Relaxed structures from a DFT study of these cases:
- interstitial Ni in Ni5Al3 (Cmmm)
- Ni vacancy in Ni5Al3 (Cmmm)
- Al vacancy in Ni5Al3 (Cmmm)
- Ni on Al's site in Ni5Al3 (Cmmm)
- interstitial Al in Ni5Al3 (Cmmm)
- Al on Ni's site in Ni5Al3 (Cmmm)

They can include metastable forms and reference structures, such as a clean host or a free molecule. Learned potentials proposed many of the starting structures, and made any amorphous part.

A periodic cell (Al72Ni121), relaxed in r2SCAN:
193
Lattice="0 -7.413 -11.1975 0 -7.413 11.1975 -13.1223 -7.413 0" pbc="T T T"
Ni -5.105 -11.124 -9.326
Ni -7.949 -11.043 -9.325
Al -3.304 -9.508 -9.331
Ni -1.893 -7.489 -9.325
Ni -11.341 -14.997 -9.188
Al -9.552 -12.703 -9.184
Ni -11.482 -12.973 -7.538
Ni -3.298 -11.128 -7.466
Ni -4.921 -9.266 -7.452
Ni -1.664 -9.29 -7.457
Al -9.789 -14.835 -7.449
Ni -8.117 -12.969 -7.381
Ni -9.809 -11.085 -7.429
Al -6.543 -11.101 -7.444
Al -3.299 -7.431 -7.444
Ni -0.032 -7.448 -7.429
Ni -11.311 -14.821 -5.624
Ni -8.345 -14.818 -5.583
Al -13.11 -13.186 -5.617
Al -6.519 -13.183 -5.566
Al -9.854 -12.76 -5.617
Al -3.323 -12.762 -5.632
Ni -11.653 -11.124 -5.624
Ni -8.016 -11.12 -5.578
Ni -5.09 -11.107 -5.584
Ni -1.496 -11.127 -5.614
Al -9.823 -9.47 -5.591
Al -3.283 -9.478 -5.589
Al -6.558 -9.055 -5.589
Al -0.018 -9.062 -5.591
Ni -4.752 -7.426 -5.584
Ni -1.826 -7.412 -5.578
Ni -11.474 -16.638 -3.777
Ni -1.725 -12.976 -3.817
Ni -11.49 -9.308 -3.777
Ni -8.178 -16.655 -3.741
Al -9.841 -14.815 -3.745
Ni -6.544 -14.817 -3.731
Ni -11.482 -12.973 -3.742
Ni -8.2 -12.972 -3.736
Ni -4.895 -12.969 -3.722
Ni -9.84 -11.128 -3.741
Al -6.547 -11.125 -3.718
Ni -3.286 -11.105 -3.729
Al -0.053 -11.111 -3.748
Ni -8.187 -9.28 -3.725
Ni -4.921 -9.266 -3.721
Ni -1.655 -9.253 -3.725
Ni -6.556 -7.427 -3.729
Al -3.294 -7.408 -3.718
Ni -0.002 -7.405 -3.741
Ni -4.947 -5.563 -3.722
Ni -1.642 -5.561 -3.736
Al -0.001 -3.718 -3.745
Ni -11.623 -18.362 -2.009
Al -0.29 -13.242 -2.013
Al -9.803 -16.869 -1.867
Al -6.538 -16.437 -1.866
Ni -11.301 -14.819 -1.872
Ni -8.37 -14.814 -1.873
Ni -4.737 -14.821 -1.871
Al -13.12 -13.19 -1.869
Al -6.555 -13.185 -1.866
Al -9.844 -12.755 -1.869
Al -3.273 -12.761 -1.867
Ni -11.663 -11.126 -1.872
Ni -8.031 -11.123 -1.868
Ni -5.086 -11.12 -1.854
Al -9.842 -9.497 -1.869
Al -3.283 -9.471 -1.857
Al -6.558 -9.061 -1.857
Al 0.001 -9.036 -1.869
Ni -4.755 -7.412 -1.854
Ni -1.811 -7.41 -1.868
Al -6.569 -5.772 -1.867
Al -3.287 -5.348 -1.866
Ni -1.472 -3.719 -1.873
Al -0.039 -1.664 -1.867
Ni -1.473 -11.096 -1.837
Ni -8.368 -7.436 -1.837
Ni -11.482 -20.386 -1.027
Ni -13.078 -22.191 0
Al -12.987 -18.618 0
Ni -9.886 -18.581 0
Ni -11.467 -16.659 0
Ni -8.198 -16.673 0
Ni -4.921 -16.679 0
Ni -13.12 -14.821 0
Al -9.833 -14.815 0
Ni -6.556 -14.818 0
Al -3.305 -14.831 0
Ni -11.482 -12.973 0
Ni -8.198 -12.97 0
Ni -4.917 -12.964 0
Ni -1.666 -12.974 0
Ni -9.844 -11.125 0
Al -6.574 -11.112 0
Ni -3.285 -11.111 0
Ni -11.497 -9.286 0
Ni -4.921 -9.266 0
Ni -1.61 -9.287 0
Ni -8.232 -9.245 0
Ni -6.556 -7.422 0
Al -3.268 -7.42 0
Al -9.977 -7.327 0
Ni -8.175 -5.558 0
Ni -4.924 -5.568 0
Ni -1.643 -5.562 0
Al -6.537 -3.702 0
Ni -3.285 -3.715 0
Al -0.009 -3.717 0
Ni -1.644 -1.859 0
Ni -11.482 -20.386 1.028
Ni -1.473 -11.096 1.837
Ni -8.368 -7.436 1.837
Al -9.803 -16.869 1.867
Al -6.538 -16.437 1.866
Ni -11.301 -14.819 1.872
Ni -8.37 -14.814 1.873
Ni -4.737 -14.821 1.871
Al -13.12 -13.19 1.869
Al -6.555 -13.185 1.866
Al -9.844 -12.755 1.869
Al -3.273 -12.761 1.867
Ni -11.663 -11.126 1.872
Ni -8.031 -11.123 1.868
Ni -5.086 -11.12 1.854
Al -9.842 -9.497 1.869
Al -3.283 -9.471 1.857
Al -6.558 -9.061 1.857
Al 0.001 -9.036 1.869
Ni -4.755 -7.412 1.854
Ni -1.811 -7.41 1.868
Al -6.569 -5.772 1.867
Al -3.287 -5.348 1.866
Ni -1.472 -3.719 1.873
Al -0.039 -1.664 1.867
Ni -11.623 -18.362 2.009
Al -0.29 -13.242 2.013
Ni -8.178 -16.655 3.741
Al -9.841 -14.815 3.746
Ni -6.544 -14.817 3.731
Ni -11.482 -12.973 3.742
Ni -8.2 -12.972 3.736
Ni -4.895 -12.969 3.722
Ni -9.84 -11.128 3.741
Al -6.547 -11.125 3.718
Ni -3.286 -11.105 3.729
Al -0.053 -11.111 3.748
Ni -8.187 -9.28 3.725
Ni -4.921 -9.266 3.721
Ni -1.655 -9.253 3.725
Ni -6.556 -7.427 3.729
Al -3.294 -7.408 3.718
Ni -0.002 -7.405 3.741
Ni -4.947 -5.563 3.722
Ni -1.642 -5.561 3.736
Al -0.001 -3.718 3.746
Ni -11.474 -16.638 3.777
Ni -1.725 -12.976 3.817
Ni -11.49 -9.308 3.777
Ni -11.311 -14.821 5.624
Ni -8.345 -14.818 5.583
Al -13.11 -13.186 5.617
Al -6.519 -13.183 5.566
Al -9.854 -12.76 5.617
Al -3.323 -12.762 5.632
Ni -11.653 -11.124 5.624
Ni -8.016 -11.12 5.578
Ni -5.09 -11.107 5.585
Ni -1.496 -11.127 5.614
Al -9.823 -9.47 5.591
Al -3.283 -9.478 5.589
Al -6.558 -9.055 5.589
Al -0.018 -9.062 5.591
Ni -4.752 -7.426 5.585
Ni -1.826 -7.412 5.578
Al -9.789 -14.835 7.45
Ni -8.117 -12.969 7.381
Ni -9.809 -11.085 7.429
Al -6.543 -11.101 7.444
Al -3.299 -7.431 7.444
Ni -0.032 -7.448 7.429
Ni -11.482 -12.973 7.539
Ni -3.298 -11.128 7.466
Ni -4.921 -9.266 7.452
Ni -1.664 -9.29 7.457
Ni -11.341 -14.997 9.188
Al -9.552 -12.703 9.185
Ni -5.105 -11.124 9.327
Ni -7.949 -11.043 9.326
Al -3.304 -9.508 9.331
Ni -1.893 -7.489 9.326

A periodic cell (Al71Ni120), relaxed in r2SCAN:
191
Lattice="0 -7.413 -11.1975 0 -7.413 11.1975 -13.1223 -7.413 0" pbc="T T T"
Ni -11.277 -14.826 -9.432
Al -9.842 -12.795 -9.37
Ni -8.042 -11.125 -9.324
Ni -5.099 -11.128 -9.337
Al -3.288 -9.482 -9.331
Ni -1.821 -7.413 -9.328
Ni -13.11 -14.826 -7.473
Al -9.842 -14.826 -7.52
Ni -11.472 -12.974 -7.477
Ni -8.211 -12.974 -7.477
Ni -9.842 -11.123 -7.471
Al -6.565 -11.125 -7.468
Ni -3.281 -11.12 -7.466
Ni -4.928 -9.269 -7.463
Ni -1.637 -9.263 -7.47
Al -3.289 -7.413 -7.462
Al -13.114 -16.463 -5.605
Ni -11.296 -14.826 -5.62
Ni -8.387 -14.826 -5.62
Al -13.114 -13.189 -5.605
Al -6.569 -13.189 -5.605
Al -9.842 -12.76 -5.605
Al -3.281 -12.758 -5.599
Ni -11.652 -11.12 -5.599
Ni -8.032 -11.12 -5.599
Ni -5.097 -11.12 -5.599
Ni -1.464 -11.12 -5.599
Al -9.842 -9.479 -5.592
Al -3.281 -9.481 -5.599
Al -6.569 -9.05 -5.593
Ni -4.754 -7.413 -5.594
Ni -1.807 -7.413 -5.603
Al -13.119 -18.538 -3.73
Ni -11.479 -16.68 -3.737
Ni -8.205 -16.68 -3.737
Ni -13.116 -14.826 -3.735
Al -9.842 -14.826 -3.739
Ni -6.567 -14.826 -3.735
Ni -11.479 -12.972 -3.737
Ni -8.205 -12.972 -3.737
Ni -4.928 -12.97 -3.734
Ni -1.637 -12.976 -3.728
Al -13.119 -11.114 -3.73
Ni -9.842 -11.116 -3.727
Al -6.565 -11.114 -3.73
Ni -3.281 -11.12 -3.731
Ni -11.472 -9.265 -3.72
Ni -8.211 -9.265 -3.72
Ni -4.924 -9.263 -3.728
Ni -1.633 -9.269 -3.734
Ni -6.574 -7.413 -3.724
Al -3.273 -7.413 -3.735
Ni -4.924 -5.563 -3.728
Ni -1.633 -5.557 -3.734
Al -13.107 -20.616 -1.856
Ni -11.641 -18.538 -1.873
Al -9.842 -16.892 -1.865
Al -13.116 -16.472 -1.865
Al -6.567 -16.472 -1.865
Ni -11.309 -14.826 -1.868
Ni -8.375 -14.826 -1.868
Ni -4.758 -14.826 -1.868
Al -13.116 -13.18 -1.865
Al -6.567 -13.18 -1.865
Al -9.842 -12.76 -1.865
Al -3.288 -12.757 -1.867
Ni -11.641 -11.115 -1.873
Ni -8.042 -11.115 -1.873
Ni -5.099 -11.111 -1.86
Ni -1.462 -11.128 -1.86
Al -3.273 -9.482 -1.867
Al -13.107 -9.036 -1.856
Al -6.577 -9.036 -1.856
Ni -4.741 -7.413 -1.869
Ni -1.803 -7.413 -1.868
Al -6.577 -5.79 -1.856
Al -3.273 -5.344 -1.867
Ni -1.462 -3.698 -1.86
Al -9.842 -9.444 -1.827
Ni -8.407 -7.413 -1.766
Ni -11.461 -20.415 0
Al -13.095 -18.558 0
Ni -9.842 -18.546 0
Ni -11.479 -16.684 0
Ni -8.205 -16.684 0
Ni -4.932 -16.688 0
Ni -13.118 -14.826 0
Al -9.842 -14.826 0
Ni -6.566 -14.826 0
Al -3.291 -14.826 0
Ni -0.017 -14.826 0
Ni -11.479 -12.968 0
Ni -8.205 -12.968 0
Ni -4.932 -12.964 0
Ni -1.65 -12.975 0
Al -13.095 -11.094 0
Ni -9.842 -11.106 0
Al -6.588 -11.094 0
Ni -3.281 -11.12 0
Ni -4.911 -9.264 0
Ni -1.629 -9.275 0
Ni -11.461 -9.237 0
Ni -8.223 -9.237 0
Ni -6.545 -7.413 0
Al -3.27 -7.413 0
Ni -8.223 -5.589 0
Ni -4.911 -5.562 0
Ni -1.629 -5.551 0
Al -6.588 -3.732 0
Ni -3.281 -3.707 0
Ni -1.65 -1.851 0
Al -9.842 -9.444 1.827
Ni -8.407 -7.413 1.766
Al -13.107 -20.616 1.856
Ni -11.641 -18.538 1.873
Al -9.842 -16.892 1.865
Al -13.116 -16.472 1.865
Al -6.567 -16.472 1.865
Ni -11.309 -14.826 1.868
Ni -8.375 -14.826 1.868
Ni -4.758 -14.826 1.868
Al -13.116 -13.18 1.865
Al -6.567 -13.18 1.865
Al -9.842 -12.76 1.865
Al -3.288 -12.757 1.867
Ni -11.641 -11.115 1.873
Ni -8.042 -11.115 1.873
Ni -5.099 -11.111 1.86
Ni -1.462 -11.128 1.86
Al -3.273 -9.482 1.867
Al -13.107 -9.036 1.856
Al -6.577 -9.036 1.856
Ni -4.741 -7.413 1.869
Ni -1.803 -7.413 1.868
Al -6.577 -5.79 1.856
Al -3.273 -5.344 1.867
Ni -1.462 -3.698 1.86
Al -13.119 -18.538 3.73
Ni -11.479 -16.68 3.737
Ni -8.205 -16.68 3.737
Ni -13.116 -14.826 3.735
Al -9.842 -14.826 3.739
Ni -6.567 -14.826 3.735
Ni -11.479 -12.972 3.737
Ni -8.205 -12.972 3.737
Ni -4.928 -12.97 3.734
Ni -1.637 -12.976 3.728
Al -13.119 -11.114 3.73
Ni -9.842 -11.116 3.727
Al -6.565 -11.114 3.73
Ni -3.281 -11.12 3.731
Ni -11.472 -9.265 3.72
Ni -8.211 -9.265 3.72
Ni -4.924 -9.263 3.728
Ni -1.633 -9.269 3.734
Ni -6.574 -7.413 3.724
Al -3.273 -7.413 3.735
Ni -4.924 -5.563 3.728
Ni -1.633 -5.557 3.734
Al -13.114 -16.463 5.605
Ni -11.296 -14.826 5.62
Ni -8.387 -14.826 5.62
Al -13.114 -13.189 5.605
Al -6.569 -13.189 5.605
Al -9.842 -12.76 5.605
Al -3.281 -12.758 5.599
Ni -11.652 -11.12 5.599
Ni -8.032 -11.12 5.599
Ni -5.097 -11.12 5.599
Ni -1.464 -11.12 5.599
Al -9.842 -9.479 5.592
Al -3.281 -9.481 5.599
Al -6.569 -9.05 5.593
Ni -4.754 -7.413 5.594
Ni -1.807 -7.413 5.603
Ni -13.11 -14.826 7.473
Al -9.842 -14.826 7.52
Ni -11.472 -12.974 7.477
Ni -8.211 -12.974 7.477
Ni -9.842 -11.123 7.471
Al -6.565 -11.125 7.468
Ni -3.281 -11.12 7.466
Ni -4.928 -9.269 7.463
Ni -1.637 -9.263 7.47
Al -3.289 -7.413 7.462
Ni -8.042 -11.125 9.324
Ni -5.099 -11.128 9.337
Al -3.288 -9.482 9.331
Ni -1.821 -7.413 9.328
Ni -11.277 -14.826 9.432
Al -9.842 -12.795 9.37

A periodic cell (Al71Ni120), relaxed in r2SCAN:
191
Lattice="0 -7.413 -11.1975 0 -7.413 11.1975 -13.1223 -7.413 0" pbc="T T T"
Ni -11.345 -14.829 -9.331
Al -9.842 -12.785 -9.331
Ni -8.037 -11.125 -9.331
Ni -5.094 -11.122 -9.331
Al -3.291 -9.472 -9.331
Ni -1.809 -7.414 -9.331
Al -9.842 -14.881 -7.517
Ni -11.475 -12.981 -7.465
Ni -8.209 -12.981 -7.465
Ni -9.842 -11.123 -7.467
Al -6.566 -11.125 -7.465
Ni -3.285 -11.118 -7.464
Ni -4.927 -9.265 -7.464
Ni -1.645 -9.267 -7.469
Al -3.286 -7.411 -7.466
Ni -0.003 -7.415 -7.467
Al -13.102 -16.467 -5.619
Ni -11.298 -14.825 -5.612
Ni -8.385 -14.825 -5.612
Al -13.118 -13.192 -5.601
Al -6.565 -13.192 -5.601
Al -9.842 -12.767 -5.607
Al -3.277 -12.757 -5.6
Ni -11.652 -11.122 -5.597
Ni -8.032 -11.122 -5.597
Ni -5.097 -11.121 -5.597
Ni -1.461 -11.115 -5.609
Al -9.842 -9.481 -5.598
Al -3.285 -9.481 -5.596
Al -6.565 -9.05 -5.598
Ni -4.753 -7.41 -5.598
Ni -1.811 -7.419 -5.601
Ni -11.481 -16.68 -3.737
Ni -8.203 -16.68 -3.737
Ni -13.118 -14.827 -3.737
Al -9.842 -14.827 -3.737
Ni -6.566 -14.827 -3.737
Ni -11.477 -12.973 -3.734
Ni -8.207 -12.973 -3.734
Ni -4.922 -12.973 -3.733
Ni -1.639 -12.973 -3.732
Ni -9.842 -11.12 -3.732
Al -6.562 -11.12 -3.73
Ni -3.281 -11.118 -3.732
Al 0.001 -11.12 -3.735
Ni -11.481 -9.267 -3.728
Ni -8.203 -9.267 -3.728
Ni -4.929 -9.266 -3.726
Ni -1.632 -9.266 -3.739
Ni -6.566 -7.414 -3.728
Al -3.281 -7.414 -3.732
Ni -4.922 -5.56 -3.732
Ni -1.639 -5.56 -3.733
Al 0.001 -3.707 -3.73
Al -13.118 -20.605 -1.864
Ni -11.652 -18.535 -1.868
Al -9.842 -16.894 -1.867
Al -13.118 -16.463 -1.867
Al -6.565 -16.463 -1.867
Ni -11.305 -14.825 -1.869
Ni -8.379 -14.825 -1.869
Ni -4.753 -14.823 -1.867
Al -13.118 -13.184 -1.864
Al -6.566 -13.184 -1.864
Al -3.284 -12.757 -1.865
Al -9.842 -12.744 -1.856
Ni -11.655 -11.123 -1.866
Ni -8.028 -11.123 -1.866
Ni -5.1 -11.115 -1.856
Ni -1.464 -11.121 -1.868
Al -9.842 -9.483 -1.852
Al -3.276 -9.481 -1.869
Ni -8.385 -7.412 -1.853
Ni -4.75 -7.419 -1.864
Ni -1.809 -7.41 -1.867
Al -6.565 -5.779 -1.864
Al -3.277 -5.344 -1.865
Ni -1.461 -3.702 -1.856
Al -13.102 -9.054 -1.846
Al -6.581 -9.054 -1.846
Ni -11.475 -20.394 0
Al -13.117 -18.538 0
Ni -9.842 -18.536 0.002
Ni -11.481 -16.681 0
Ni -8.202 -16.681 0
Ni -4.927 -16.678 -0.001
Ni -13.117 -14.822 0.003
Al -9.842 -14.827 0
Ni -6.566 -14.822 0.003
Al -3.286 -14.824 0.001
Ni -11.473 -12.968 0.001
Ni -8.21 -12.968 0.001
Ni -4.93 -12.965 0.008
Ni -1.641 -12.974 0
Al -13.101 -11.113 0.02
Ni -9.842 -11.094 0.019
Al -6.582 -11.113 0.02
Ni -3.277 -11.118 -0.001
Ni -11.464 -9.274 0.025
Ni -8.22 -9.274 0.025
Ni -4.916 -9.267 0.004
Ni -1.635 -9.265 -0.001
Ni -6.559 -7.415 0.002
Al -3.275 -7.411 0.001
Ni -8.209 -5.568 0
Ni -4.92 -5.561 0
Ni -1.631 -5.552 0.008
Al -6.566 -3.712 0
Ni -3.285 -3.705 -0.001
Ni -1.645 -1.854 0.004
Ni -0.003 -0.002 0.002
Al -9.842 -7.468 0.052
Al -13.116 -20.601 1.866
Ni -11.647 -18.538 1.866
Al -9.842 -16.893 1.866
Al -13.12 -16.47 1.866
Al -6.564 -16.47 1.866
Ni -11.312 -14.827 1.866
Ni -8.372 -14.827 1.866
Ni -4.765 -14.816 1.866
Al -13.095 -13.158 1.866
Al -6.589 -13.158 1.866
Al -9.842 -12.764 1.866
Al -3.276 -12.763 1.866
Ni -11.563 -11.054 1.866
Ni -8.121 -11.054 1.866
Ni -5.071 -11.117 1.866
Ni -1.467 -11.122 1.866
Al -3.27 -9.472 1.866
Al -13.116 -9.06 1.866
Al -6.568 -9.06 1.866
Ni -8.338 -7.416 1.866
Ni -4.752 -7.414 1.866
Ni -1.796 -7.403 1.866
Al -6.567 -5.775 1.866
Al -3.285 -5.35 1.866
Ni -1.49 -3.704 1.866
Al -13.117 -18.538 3.733
Ni -11.481 -16.681 3.732
Ni -8.202 -16.681 3.732
Ni -13.117 -14.822 3.729
Al -9.842 -14.827 3.733
Ni -6.566 -14.822 3.729
Ni -11.473 -12.968 3.731
Ni -8.21 -12.968 3.731
Ni -4.93 -12.965 3.725
Ni -1.641 -12.974 3.733
Al -13.101 -11.113 3.713
Ni -9.842 -11.094 3.713
Al -6.582 -11.113 3.713
Ni -3.277 -11.118 3.733
Ni -11.464 -9.274 3.707
Ni -8.22 -9.274 3.707
Ni -4.916 -9.267 3.729
Ni -1.635 -9.265 3.733
Ni -6.559 -7.415 3.731
Al -3.275 -7.411 3.732
Ni -4.92 -5.561 3.733
Ni -1.631 -5.552 3.725
Al -13.118 -16.463 5.599
Ni -11.305 -14.825 5.601
Ni -8.379 -14.825 5.601
Al -13.118 -13.184 5.596
Al -6.566 -13.184 5.596
Al -3.284 -12.757 5.598
Al -9.842 -12.744 5.588
Ni -11.655 -11.123 5.599
Ni -8.028 -11.123 5.599
Ni -5.1 -11.115 5.589
Ni -1.464 -11.121 5.6
Al -9.842 -9.483 5.584
Al -3.276 -9.481 5.601
Al -6.581 -9.054 5.578
Ni -4.75 -7.419 5.597
Ni -1.809 -7.41 5.6
Ni -13.118 -14.827 7.469
Al -9.842 -14.827 7.47
Ni -11.477 -12.973 7.466
Ni -8.207 -12.973 7.466
Ni -9.842 -11.12 7.465
Al -6.562 -11.12 7.462
Ni -3.281 -11.118 7.465
Ni -4.929 -9.266 7.459
Ni -1.632 -9.266 7.471
Al -3.281 -7.414 7.465
Ni -11.298 -14.825 9.345
Al -9.842 -12.767 9.34
Ni -8.032 -11.122 9.33
Ni -5.097 -11.121 9.329
Al -3.285 -9.481 9.329
Ni -1.811 -7.419 9.333

A periodic cell (Al72Ni119), relaxed in r2SCAN:
191
Lattice="0 -7.413 -11.1975 0 -7.413 11.1975 -13.1223 -7.413 0" pbc="T T T"
Ni -11.281 -14.826 -9.299
Al -9.841 -12.766 -9.336
Ni -8.032 -11.121 -9.332
Ni -5.09 -11.118 -9.332
Al -3.282 -9.473 -9.336
Ni -1.841 -7.413 -9.299
Al -9.821 -14.826 -7.453
Ni -11.479 -12.979 -7.465
Ni -8.199 -12.971 -7.464
Ni -9.844 -11.122 -7.466
Al -6.561 -11.12 -7.466
Ni -3.278 -11.117 -7.466
Ni -4.923 -9.268 -7.464
Ni -1.644 -9.26 -7.465
Al -3.301 -7.413 -7.453
Ni 0 -7.413 -7.478
Ni -11.312 -14.826 -5.599
Ni -8.37 -14.826 -5.588
Al -6.561 -13.185 -5.599
Al -9.844 -12.757 -5.596
Al -3.279 -12.757 -5.601
Ni -11.658 -11.12 -5.599
Ni -8.03 -11.12 -5.599
Ni -5.092 -11.12 -5.599
Ni -1.465 -11.12 -5.599
Al -9.844 -9.482 -5.601
Al -3.279 -9.482 -5.596
Al -6.561 -9.054 -5.599
Al 0 -9.052 -5.599
Ni -4.753 -7.413 -5.588
Ni -1.811 -7.413 -5.599
Al 0 -5.774 -5.599
Ni -11.487 -16.685 -3.73
Ni -8.204 -16.68 -3.73
Al -9.849 -14.826 -3.73
Ni -6.563 -14.826 -3.732
Ni -11.487 -12.967 -3.73
Ni -8.204 -12.972 -3.73
Ni -4.923 -12.971 -3.733
Ni -1.644 -12.979 -3.732
Ni -9.844 -11.117 -3.732
Al -6.561 -11.12 -3.732
Ni -3.278 -11.122 -3.732
Al 0 -11.135 -3.727
Ni -11.479 -9.26 -3.732
Ni -8.199 -9.268 -3.733
Ni -4.918 -9.267 -3.73
Ni -1.635 -9.272 -3.73
Ni -6.559 -7.413 -3.732
Al -3.273 -7.413 -3.73
Ni 0 -7.413 -3.729
Ni -4.918 -5.559 -3.73
Ni -1.635 -5.554 -3.73
Al 0 -3.691 -3.727
Ni -11.655 -18.55 -1.864
Al -9.849 -16.898 -1.865
Al -6.565 -16.466 -1.867
Ni -11.317 -14.826 -1.865
Ni -8.378 -14.826 -1.865
Ni -4.755 -14.826 -1.864
Al -6.565 -13.186 -1.867
Al -9.849 -12.755 -1.865
Al -3.282 -12.766 -1.862
Ni -11.655 -11.103 -1.864
Ni -8.032 -11.118 -1.865
Ni -5.09 -11.121 -1.865
Ni -1.467 -11.136 -1.864
Al -9.841 -9.473 -1.862
Al -3.273 -9.485 -1.865
Al -6.557 -9.053 -1.867
Al 0 -9.064 -1.863
Ni -8.367 -7.413 -1.864
Ni -4.744 -7.413 -1.865
Ni -1.806 -7.413 -1.865
Al -6.557 -5.773 -1.867
Al 0 -5.762 -1.863
Al -3.273 -5.342 -1.865
Ni -1.467 -3.69 -1.864
Al 0 -13.241 -1.832
Al 0 -1.585 -1.832
Ni -11.503 -20.409 0
Ni -9.844 -18.537 0
Ni -11.487 -16.688 0
Ni -8.205 -16.68 0
Ni -4.927 -16.678 0
Al -9.849 -14.826 0
Ni -6.565 -14.826 0
Al -3.273 -14.826 0
Ni -11.487 -12.964 0
Ni -8.205 -12.972 0
Ni -4.927 -12.974 0
Ni -1.62 -12.996 0
Ni -9.844 -11.115 0
Al -6.561 -11.12 0
Ni -3.278 -11.124 0
Al 0 -11.146 0
Ni -8.195 -9.265 0
Ni -4.917 -9.267 0
Ni -1.635 -9.275 0
Ni -11.503 -9.243 0
Al -9.849 -7.413 0
Ni -6.557 -7.413 0
Al -3.273 -7.413 0
Ni 0 -7.413 0
Ni -8.195 -5.561 0
Ni -4.917 -5.559 0
Ni -1.635 -5.551 0
Al -6.561 -3.707 0
Ni -3.278 -3.702 0
Al 0 -3.68 0
Ni -1.62 -1.83 0
Al 0 -13.241 1.832
Al 0 -1.585 1.832
Ni -11.655 -18.55 1.864
Al -9.849 -16.898 1.865
Al -6.565 -16.466 1.867
Ni -11.317 -14.826 1.865
Ni -8.378 -14.826 1.865
Ni -4.755 -14.826 1.864
Al -6.565 -13.186 1.867
Al -9.849 -12.755 1.865
Al -3.282 -12.766 1.862
Ni -11.655 -11.103 1.864
Ni -8.032 -11.118 1.865
Ni -5.09 -11.121 1.865
Ni -1.467 -11.136 1.864
Al -9.841 -9.473 1.862
Al -3.273 -9.485 1.865
Al -6.557 -9.053 1.867
Al 0 -9.064 1.863
Ni -8.367 -7.413 1.864
Ni -4.744 -7.413 1.865
Ni -1.806 -7.413 1.865
Al -6.557 -5.773 1.867
Al 0 -5.762 1.863
Al -3.273 -5.342 1.865
Ni -1.467 -3.69 1.864
Ni -11.487 -16.685 3.73
Ni -8.204 -16.68 3.73
Al -9.849 -14.826 3.73
Ni -6.563 -14.826 3.732
Ni -11.487 -12.967 3.73
Ni -8.204 -12.972 3.73
Ni -4.923 -12.971 3.733
Ni -1.644 -12.979 3.732
Ni -9.844 -11.117 3.732
Al -6.561 -11.12 3.732
Ni -3.278 -11.122 3.732
Al 0 -11.135 3.727
Ni -11.479 -9.26 3.732
Ni -8.199 -9.268 3.733
Ni -4.918 -9.267 3.73
Ni -1.635 -9.272 3.73
Ni -6.559 -7.413 3.732
Al -3.273 -7.413 3.73
Ni 0 -7.413 3.729
Ni -4.918 -5.559 3.73
Ni -1.635 -5.554 3.73
Al 0 -3.691 3.727
Ni -11.312 -14.826 5.599
Ni -8.37 -14.826 5.588
Al -6.561 -13.185 5.599
Al -9.844 -12.757 5.596
Al -3.279 -12.757 5.601
Ni -11.658 -11.12 5.599
Ni -8.03 -11.12 5.599
Ni -5.092 -11.12 5.599
Ni -1.465 -11.12 5.599
Al -9.844 -9.482 5.601
Al -3.279 -9.482 5.596
Al -6.561 -9.054 5.599
Al 0 -9.052 5.599
Ni -4.753 -7.413 5.588
Ni -1.811 -7.413 5.599
Al 0 -5.774 5.599
Al -9.821 -14.826 7.453
Ni -11.479 -12.979 7.465
Ni -8.199 -12.971 7.464
Ni -9.844 -11.122 7.466
Al -6.561 -11.12 7.466
Ni -3.278 -11.117 7.466
Ni -4.923 -9.268 7.464
Ni -1.644 -9.26 7.465
Al -3.301 -7.413 7.453
Ni 0 -7.413 7.478
Ni -11.281 -14.826 9.299
Al -9.841 -12.766 9.336
Ni -8.032 -11.121 9.332
Ni -5.09 -11.118 9.332
Al -3.282 -9.473 9.336
Ni -1.841 -7.413 9.299
